Relaxed structures: Fm-3m NaCl(110) on Cmc21 HfGeTe4(010)

2 cells of NaCl(110) on 1 of HfGeTe4(010), with [1-10] along [100]; the film is strained by +1.4% and −0.6% in the plane and −0.4% along its normal. The learned potential PET-MAD placed the film on the substrate, for up to three pairs of terminations. DFT then relaxed up to 6 Å on each side of the interface, with the rest of the substrate held and the rest of the film rigid, and the same atoms of each slab alone.

The strained slab of Fm-3m NaCl(110) alone (20 Cl and 20 Na atoms), relaxed in r2SCAN+rVV10:
40
Lattice="3.9803 0 0 0 11.0356 0 0 0 30.72" pbc="T T F"
Cl 3.959 3.315 6.542
Cl 3.963 8.828 6.541
Na 3.96 0.56 6.742
Na 3.957 6.08 6.739
Na 1.968 3.311 8.438
Na 1.972 8.83 8.442
Cl 1.97 0.55 8.545
Cl 1.969 6.073 8.542
Na 3.958 0.552 10.511
Cl 3.961 3.31 10.465
Na 3.958 6.07 10.51
Cl 3.961 8.827 10.467
Cl 1.97 0.55 12.432
Na 1.97 3.309 12.432
Cl 1.97 6.068 12.432
Na 1.97 8.827 12.432
Na 3.96 0.55 14.386
Cl 3.96 3.309 14.386
Na 3.96 6.068 14.386
Cl 3.96 8.827 14.386
Cl 1.97 0.55 16.34
Na 1.97 3.309 16.34
Cl 1.97 6.068 16.34
Na 1.97 8.827 16.34
Na 3.96 0.55 18.293
Cl 3.96 3.309 18.293
Na 3.96 6.068 18.293
Cl 3.96 8.827 18.293
Na 1.966 3.31 20.215
Na 1.966 8.828 20.215
Cl 1.971 0.551 20.264
Cl 1.971 6.068 20.264
Cl 3.959 3.31 22.179
Cl 3.959 8.828 22.179
Na 3.967 0.553 22.276
Na 3.967 6.071 22.276
Na 1.966 3.312 23.974
Na 1.966 8.83 23.974
Cl 1.975 0.551 24.179
Cl 1.975 6.069 24.179
